Relaxed crystal structures

VS4 (C2/c), relaxed in r2SCAN+D4:
{"group": "C2/c", "cell": {"a": 12.853, "b": 10.407, "c": 6.831, "beta": 111.23}, "sites": [["V", "8f", 0.126, 0.2488, 0.3759], ["S", "8f", 0.0161, 0.3459, 0.0288], ["S", "8f", 0.0313, 0.1518, 0.0434], ["S", "8f", 0.2232, 0.2019, 0.743], ["S", "8f", 0.2469, 0.0698, 0.5458]]}

VS (Cmcm), relaxed in r2SCAN+D4:
{"group": "Cmcm", "cell": {"a": 3.617, "b": 5.906, "c": 5.815}, "sites": [["V", "4a", 0, 0, 0], ["S", "4c", 0, 0.3418, 0.25]]}

VS (Pnma), no spin, relaxed in r2SCAN+D4:
{"group": "Pnma", "cell": {"a": 5.828, "b": 3.195, "c": 5.74}, "sites": [["V", "4c", 0.0109, 0.25, 0.1944], ["S", "4c", 0.2176, 0.25, 0.5777]]}

Ti2VS4 (C2/m), relaxed in r2SCAN+D4:
{"group": "I2/m", "cell": {"a": 6.021, "b": 3.379, "c": 11.592, "beta": 91.08}, "sites": [["V", "2a", 0, 0, 0], ["Ti", "4i", 0.9718, 0, 0.2564], ["S", "4i", 0.3387, 0, 0.3676], ["S", "4i", 0.3298, 0, 0.8833]]}

ZrV2S4 (C2/m), relaxed in r2SCAN+D4:
{"group": "I2/m", "cell": {"a": 6.082, "b": 3.609, "c": 11.78, "beta": 89.88}, "sites": [["Zr", "2a", 0, 0, 0], ["V", "4i", 0.9791, 0, 0.2581], ["S", "4i", 0.3388, 0, 0.3651], ["S", "4i", 0.336, 0, 0.8727]]}

ScS (Fm-3m), relaxed in r2SCAN+D4:
{"group": "Fm-3m", "cell": {"a": 5.189}, "sites": [["Sc", "4a", 0, 0, 0], ["S", "4b", 0.5, 0.5, 0.5]]}

Ti3VS4 (P-3m1), relaxed in r2SCAN+D4:
{"group": "P-3m1", "cell": {"a": 3.331, "c": 12.481}, "sites": [["V", "1a", 0, 0, 0], ["Ti", "2c", 0, 0, 0.2467], ["Ti", "1b", 0, 0, 0.5], ["S", "2d", "1/3", "2/3", 0.1218], ["S", "2d", "1/3", "2/3", 0.6262]]}

YS (Fm-3m), relaxed in r2SCAN+D4:
{"group": "Fm-3m", "cell": {"a": 5.509}, "sites": [["Y", "4a", 0, 0, 0], ["S", "4b", 0.5, 0.5, 0.5]]}
